Relaxed structures: R3m NiS(11-20) on Fm-3m ZrN(100)

3 cells of NiS(11-20) on 5 of ZrN(100), with [0001] along [011]; the film is strained by +3.9% and −1.3% in the plane and −0.9% along its normal. The learned potential PET-MAD placed the film on the substrate, for up to three pairs of terminations. DFT then relaxed up to 6 Å on each side of the interface, with the rest of the substrate held and the rest of the film rigid, and the same atoms of each slab alone.

The interface (30 N, 27 Ni, 27 S and 30 Zr atoms), relaxed in r2SCAN+rVV10:
114
Lattice="3.2387 0 0 0 16.1933 0 0 0 40.32" pbc="T T F"
N 0.004 0.001 6.872
N 0.004 3.24 6.872
N 0.004 6.478 6.872
N 0.004 9.717 6.872
N 0.004 12.956 6.872
Zr 1.621 1.62 7.076
Zr 1.621 4.858 7.076
Zr 1.621 8.097 7.076
Zr 1.621 11.336 7.076
Zr 1.621 14.574 7.076
N 1.621 1.619 9.227
N 1.621 4.857 9.227
N 1.621 8.096 9.227
N 1.621 11.335 9.227
N 1.621 14.573 9.227
Zr 3.238 -0.001 9.26
Zr 3.238 3.238 9.26
Zr 3.238 6.476 9.26
Zr 3.238 9.715 9.26
Zr 3.238 12.954 9.26
N 0 0 11.537
Zr 1.619 1.619 11.537
N 0 3.239 11.537
Zr 1.619 4.858 11.537
N 0 6.477 11.537
Zr 1.619 8.097 11.537
N 0 9.716 11.537
Zr 1.619 11.335 11.537
N 0 12.955 11.537
Zr 1.619 14.574 11.537
Zr 0 0 13.827
N 1.619 1.619 13.827
Zr 0 3.239 13.827
N 1.619 4.858 13.827
Zr 0 6.477 13.827
N 1.619 8.097 13.827
Zr 0 9.716 13.827
N 1.619 11.335 13.827
Zr 0 12.955 13.827
N 1.619 14.574 13.827
Zr 1.619 1.639 16.113
Zr 1.626 4.853 16.149
Zr 1.62 8.081 16.101
Zr 1.612 11.332 16.076
N 3.229 12.951 16.141
Zr 1.609 14.581 16.115
N 3.233 0.003 16.205
N 0.003 3.248 16.225
N 0.005 6.471 16.238
N 3.236 9.714 16.204
N 1.622 1.623 18.239
N 1.625 8.157 18.247
N 1.596 11.308 18.29
N 1.639 4.835 18.352
Zr 3.21 12.919 18.444
N 1.594 14.6 18.374
Zr 3.231 0.04 18.532
Zr 3.23 9.725 18.488
Zr 0.017 6.533 18.612
Zr 0.016 3.231 18.668
Ni 1.502 14.288 20.307
S 0.083 1.512 20.709
S 1.639 6.844 20.742
S 3.081 12.806 20.867
Ni 0.085 8.364 21.044
Ni 1.722 2.888 21.249
S 1.76 9.763 21.41
S 0.15 4.269 21.776
S 1.494 15.252 22.289
Ni 2.435 11.513 22.473
Ni 3.061 0.639 22.714
Ni 1.029 6.101 22.666
Ni 2.421 9.271 23.521
Ni 0.999 3.885 23.834
S 2.57 7.142 23.843
S 1.383 1.77 23.887
Ni 3.06 14.715 23.878
S 0.132 12.566 24.038
Ni 1.792 11.409 25.005
Ni 3.033 0.676 25.121
Ni 0.944 6.08 25.069
S 2.412 4.469 25.381
S 0.084 9.902 25.377
S 1.306 15.276 25.442
S 0.2 1.774 26.958
S 1.279 7.172 26.958
S 2.359 12.57 26.958
Ni 1.901 3.379 27.287
Ni 2.981 8.777 27.287
Ni 0.822 14.175 27.287
Ni 1.902 1.252 28.528
S 0.199 4.467 28.527
Ni 2.982 6.649 28.528
S 1.278 9.865 28.527
Ni 0.823 12.047 28.528
S 2.358 15.263 28.527
Ni 1.866 3.383 29.747
Ni 2.946 8.781 29.747
Ni 0.786 14.178 29.747
S 0.298 1.741 30.066
S 1.377 7.138 30.066
S 2.457 12.536 30.066
S 1.905 4.304 31.755
S 2.984 9.702 31.755
S 0.825 15.1 31.755
Ni 0.432 0.948 32.078
Ni 1.512 6.345 32.078
Ni 2.591 11.743 32.078
Ni 0.306 3.24 32.686
Ni 1.385 8.638 32.686
Ni 2.465 14.035 32.686
S 1.965 1.827 33.413
S 3.044 7.225 33.413
S 0.885 12.623 33.413

The strained slab of R3m NiS(11-20) alone (27 Ni and 27 S atoms), relaxed in r2SCAN+rVV10:
54
Lattice="3.2387 0 0 0 16.1933 0 0 0 25.92" pbc="T T F"
S 0.016 1.693 6.574
S 1.098 7.088 6.575
S 2.149 12.504 6.578
Ni 1.625 2.987 7.274
Ni 2.708 8.378 7.283
Ni 0.52 13.794 7.291
S 0.016 4.282 7.912
S 1.1 9.678 7.91
S 2.147 15.088 7.931
Ni 0.739 6.221 8.55
Ni 2.896 0.827 8.552
Ni 1.837 11.605 8.55
S 1.208 1.773 9.791
S 2.291 7.168 9.795
S 0.136 12.567 9.786
Ni 0.85 3.916 9.877
Ni 1.931 9.311 9.877
Ni 3.006 14.711 9.883
Ni 2.961 0.687 11.023
Ni 0.793 6.083 11.022
Ni 1.881 11.482 11.021
S 2.323 4.487 11.361
S 0.168 9.885 11.359
S 1.25 15.281 11.359
S 0.171 1.78 12.91
S 1.25 7.178 12.91
S 2.33 12.575 12.91
Ni 1.872 3.385 13.239
Ni 2.952 8.782 13.239
Ni 0.792 14.18 13.239
Ni 1.873 1.257 14.48
S 0.169 4.473 14.48
Ni 2.952 6.655 14.48
S 1.249 9.87 14.48
Ni 0.793 12.053 14.48
S 2.329 15.268 14.48
Ni 1.837 3.389 15.7
Ni 2.916 8.786 15.7
Ni 0.757 14.184 15.7
S 0.269 1.746 16.018
S 1.348 7.144 16.018
S 2.428 12.542 16.018
S 1.875 4.31 17.707
S 2.955 9.707 17.707
S 0.796 15.105 17.707
Ni 0.403 0.953 18.03
Ni 1.482 6.351 18.03
Ni 2.562 11.749 18.03
Ni 0.277 3.245 18.638
Ni 1.356 8.643 18.638
Ni 2.436 14.041 18.638
S 1.935 1.833 19.365
S 3.015 7.23 19.365
S 0.856 12.628 19.365

The interface (30 N, 27 Ni, 27 S and 30 Zr atoms), relaxed in r2SCAN+rVV10:
114
Lattice="3.2387 0 0 0 16.1933 0 0 0 40.32" pbc="T T F"
N 0.004 0.001 6.757
N 0.004 3.24 6.757
N 0.004 6.478 6.757
N 0.004 9.717 6.757
N 0.004 12.956 6.757
Zr 1.621 1.62 6.961
Zr 1.621 4.858 6.961
Zr 1.621 8.097 6.961
Zr 1.621 11.336 6.961
Zr 1.621 14.574 6.961
Zr 3.238 -0.001 9.145
N 1.621 1.619 9.113
Zr 3.238 3.238 9.145
N 1.621 4.857 9.113
Zr 3.238 6.476 9.145
N 1.621 8.096 9.113
Zr 3.238 9.715 9.145
N 1.621 11.335 9.113
Zr 3.238 12.954 9.145
N 1.621 14.573 9.113
N 0 0 11.422
Zr 1.619 1.619 11.422
N 0 3.239 11.422
Zr 1.619 4.858 11.422
N 0 6.477 11.422
Zr 1.619 8.097 11.422
N 0 9.716 11.422
Zr 1.619 11.335 11.422
N 0 12.955 11.422
Zr 1.619 14.574 11.422
Zr 0 0 13.712
N 1.619 1.619 13.712
Zr 0 3.239 13.712
N 1.619 4.858 13.712
Zr 0 6.477 13.712
N 1.619 8.097 13.712
Zr 0 9.716 13.712
N 1.619 11.335 13.712
Zr 0 12.955 13.712
N 1.619 14.574 13.712
Zr 1.615 4.843 16.004
Zr 1.62 8.094 15.978
Zr 1.62 11.319 15.964
N 0.003 12.954 16.041
Zr 1.623 14.608 15.981
N 0.001 0.002 16.056
Zr 1.616 1.591 16.059
N 3.232 3.218 16.145
N 3.237 6.472 16.1
N 0 9.713 16.08
N 1.617 8.069 18.148
N 1.631 14.588 18.103
N 1.626 1.507 18.238
N 1.617 4.935 18.181
N 1.624 11.348 18.282
Zr 0.005 12.958 18.253
Zr 0 6.506 18.383
Zr 0.001 9.718 18.369
Zr 3.19 3.259 18.473
Zr 0.023 16.116 18.68
S 0.052 14.117 20.545
S 1.472 3.367 20.611
S 3.225 8.583 20.706
Ni 3.114 4.811 21.119
Ni 1.617 10.12 21.075
Ni 1.666 15.452 21.188
S 0.074 0.632 21.667
S 1.481 5.942 21.974
S 3.233 11.226 22.231
Ni 1.592 8.039 22.357
Ni 0.577 2.597 22.491
Ni 3.015 13.342 22.57
Ni 1.747 10.101 23.598
Ni 3.096 15.493 23.593
Ni 0.774 4.652 23.679
S 2.292 3.114 23.914
S 3.223 8.492 23.893
S 1.384 13.978 23.902
S 0.229 0.44 25.425
S 2.319 11.227 25.446
S 1.27 5.819 25.46
Ni 1.892 2.036 25.799
Ni 2.971 7.434 25.799
Ni 0.812 12.832 25.799
S 0.189 3.124 27.039
Ni 2.972 5.306 27.04
S 1.269 8.522 27.039
Ni 0.813 10.704 27.04
S 2.349 13.92 27.039
Ni 1.893 16.102 27.04
Ni 1.892 2.038 28.281
Ni 2.972 7.436 28.281
Ni 0.812 12.834 28.281
S 0.192 0.432 28.609
S 1.271 5.83 28.609
S 2.351 11.227 28.609
S 2.262 3.088 30.195
S 0.103 8.485 30.195
S 1.182 13.883 30.195
Ni 0.811 4.684 30.378
Ni 1.89 10.082 30.378
Ni 2.97 15.48 30.378
Ni 0.582 2.679 31.695
Ni 1.661 8.077 31.695
Ni 2.741 13.475 31.695
S 0.444 0.571 32.035
S 1.523 5.969 32.035
S 2.603 11.366 32.035
Ni 3.134 4.802 32.845
Ni 0.975 10.2 32.845
Ni 2.054 15.598 32.845
S 1.52 3.485 33.541
S 2.6 8.883 33.541
S 0.441 14.28 33.541

The strained slab of R3m NiS(11-20) alone (27 Ni and 27 S atoms), relaxed in r2SCAN+rVV10:
54
Lattice="3.2387 0 0 0 16.1933 0 0 0 26.88" pbc="T T F"
S 1.587 3.325 6.923
S 2.666 8.722 6.923
S 0.507 14.12 6.923
Ni 3.198 4.67 7.585
Ni 1.039 10.068 7.585
Ni 2.118 15.466 7.585
S 0.509 0.449 8.425
S 1.589 5.847 8.425
S 2.668 11.245 8.425
Ni 0.603 2.568 8.774
Ni 1.683 7.965 8.774
Ni 2.762 13.363 8.774
Ni 0.756 4.587 10.065
Ni 1.836 9.984 10.065
Ni 2.915 15.382 10.065
S 2.288 3.018 10.279
S 0.129 8.416 10.279
S 1.209 13.814 10.279
S 0.177 0.341 11.857
S 1.256 5.739 11.857
S 2.336 11.136 11.857
Ni 1.877 1.949 12.195
Ni 2.956 7.346 12.195
Ni 0.797 12.744 12.195
S 0.174 3.037 13.435
Ni 2.957 5.219 13.436
S 1.254 8.434 13.435
Ni 0.798 10.617 13.436
S 2.333 13.832 13.435
Ni 1.877 16.014 13.436
Ni 1.877 1.951 14.677
Ni 2.956 7.348 14.677
Ni 0.797 12.746 14.677
S 0.176 0.344 15.005
S 1.256 5.742 15.005
S 2.336 11.14 15.005
S 2.246 3 16.591
S 0.087 8.398 16.591
S 1.167 13.796 16.591
Ni 0.796 4.597 16.774
Ni 1.875 9.994 16.774
Ni 2.955 15.392 16.774
Ni 0.567 2.592 18.091
Ni 1.646 7.989 18.091
Ni 2.726 13.387 18.091
S 0.429 0.483 18.431
S 1.508 5.881 18.431
S 2.588 11.279 18.431
Ni 3.119 4.714 19.241
Ni 0.959 10.112 19.241
Ni 2.039 15.51 19.241
S 1.505 3.397 19.936
S 2.585 8.795 19.936
S 0.426 14.193 19.936

The interface (30 N, 27 Ni, 27 S and 30 Zr atoms), relaxed in r2SCAN+rVV10:
114
Lattice="3.2387 0 0 0 16.1933 0 0 0 40.32" pbc="T T F"
N 0.004 0.001 6.922
N 0.004 3.24 6.922
N 0.004 6.478 6.922
N 0.004 9.717 6.922
N 0.004 12.956 6.922
Zr 1.621 1.62 7.125
Zr 1.621 4.858 7.125
Zr 1.621 8.097 7.125
Zr 1.621 11.336 7.125
Zr 1.621 14.574 7.125
Zr 3.238 -0.001 9.309
N 1.621 1.619 9.277
Zr 3.238 3.238 9.309
N 1.621 4.857 9.277
Zr 3.238 6.476 9.309
N 1.621 8.096 9.277
Zr 3.238 9.715 9.309
N 1.621 11.335 9.277
Zr 3.238 12.954 9.309
N 1.621 14.573 9.277
N 0 0 11.586
Zr 1.619 1.619 11.586
N 0 3.239 11.586
Zr 1.619 4.858 11.586
N 0 6.477 11.586
Zr 1.619 8.097 11.586
N 0 9.716 11.586
Zr 1.619 11.335 11.586
N 0 12.955 11.586
Zr 1.619 14.574 11.586
Zr 0 0 13.876
N 1.619 1.619 13.876
Zr 0 3.239 13.876
N 1.619 4.858 13.876
Zr 0 6.477 13.876
N 1.619 8.097 13.876
Zr 0 9.716 13.876
N 1.619 11.335 13.876
Zr 0 12.955 13.876
N 1.619 14.574 13.876
Zr 1.621 8.085 16.135
Zr 1.618 11.336 16.112
Zr 1.62 14.58 16.124
N 3.238 0.002 16.243
Zr 1.617 1.641 16.175
Zr 1.614 4.852 16.244
N 0 9.722 16.222
N 3.238 12.956 16.19
N 3.232 3.244 16.319
N 3.238 6.47 16.275
N 1.629 8.126 18.272
N 1.621 14.567 18.314
N 1.614 1.528 18.362
N 1.619 11.355 18.387
Zr 0 12.957 18.436
N 1.605 4.907 18.463
Zr 0.005 9.749 18.486
Zr 0.015 16.151 18.533
Zr 0.008 6.605 18.654
Zr 3.195 3.168 18.785
Ni 1.692 5.195 20.388
S 0.039 8.597 20.738
S 1.538 3.069 20.854
S 0.041 13.585 20.921
Ni 3.012 15.666 21.222
Ni 1.648 9.918 21.351
Ni 3.119 1.833 21.887
Ni 1.682 12.493 21.966
Ni 0.721 7.052 22.095
S 1.364 0.299 22.319
S 2.263 5.692 22.378
S 0.005 11.021 22.45
S 0.201 2.91 23.868
S 1.206 8.245 23.925
S 2.238 13.681 23.917
Ni 1.825 4.487 24.218
Ni 0.716 15.308 24.233
Ni 2.864 9.87 24.286
S 2.272 0.199 25.474
Ni 1.852 2.368 25.456
S 0.095 5.578 25.492
Ni 2.882 7.743 25.498
S 1.179 10.981 25.517
Ni 0.713 13.159 25.493
Ni 1.8 4.49 26.733
Ni 2.879 9.887 26.733
Ni 0.72 15.285 26.733
S 0.099 2.883 27.061
S 1.179 8.281 27.061
S 2.258 13.679 27.061
S 1.178 0.184 28.615
S 2.257 5.582 28.615
S 0.098 10.979 28.615
Ni 2.841 1.778 28.949
Ni 0.682 7.176 28.949
Ni 1.762 12.573 28.949
S 1.067 2.872 30.184
Ni 0.809 5.055 30.173
S 2.147 8.27 30.184
Ni 1.889 10.453 30.173
S 3.227 13.668 30.184
Ni 2.968 15.85 30.173
Ni 2.684 1.88 31.419
Ni 0.525 7.277 31.419
Ni 1.605 12.675 31.419
S 1.51 0.016 31.831
S 2.59 5.414 31.831
S 0.431 10.812 31.831
Ni 0.97 3.952 32.505
Ni 2.049 9.35 32.505
Ni 3.129 14.748 32.505
S 2.609 2.798 33.399
S 0.45 8.196 33.399
S 1.53 13.594 33.399

The strained slab of R3m NiS(11-20) alone (27 Ni and 27 S atoms), relaxed in r2SCAN+rVV10:
54
Lattice="3.2387 0 0 0 16.1933 0 0 0 25.92" pbc="T T F"
S 1.309 2.734 6.63
S 2.9 8.303 6.607
S 1.129 13.864 6.583
Ni 2.782 15.326 7.229
Ni 1.271 9.73 7.292
Ni 2.973 4.068 7.53
Ni 2.75 13.017 7.827
Ni 2.864 1.612 7.875
Ni 1.292 7.461 7.878
S 1.365 5.365 8.131
S 2.882 10.895 8.146
S 1.172 0.177 8.358
S 3.147 2.879 9.787
S 1.31 8.287 9.865
S 2.577 13.699 9.868
Ni 1.541 4.458 10.188
Ni 2.848 9.919 10.197
Ni 0.858 15.302 10.246
S 3.17 5.594 11.321
Ni 2.926 7.766 11.402
S 1.174 10.994 11.392
Ni 0.875 13.155 11.394
S 2.297 0.209 11.506
Ni 1.775 2.353 11.471
Ni 1.814 4.5 12.682
Ni 2.893 9.897 12.682
Ni 0.734 15.295 12.682
S 0.114 2.893 13.009
S 1.193 8.291 13.009
S 2.273 13.689 13.009
S 1.192 0.194 14.563
S 2.271 5.592 14.563
S 0.112 10.989 14.563
Ni 2.856 1.788 14.898
Ni 0.697 7.185 14.898
Ni 1.776 12.583 14.898
S 1.082 2.882 16.133
Ni 0.823 5.065 16.122
S 2.161 8.28 16.133
Ni 1.903 10.463 16.122
S 0.002 13.678 16.133
Ni 2.982 15.86 16.122
Ni 2.699 1.89 17.368
Ni 0.539 7.287 17.368
Ni 1.619 12.685 17.368
S 1.524 0.026 17.779
S 2.604 5.424 17.779
S 0.445 10.822 17.779
Ni 0.984 3.962 18.454
Ni 2.064 9.36 18.454
Ni 3.143 14.758 18.454
S 2.623 2.808 19.348
S 0.464 8.206 19.348
S 1.544 13.604 19.348
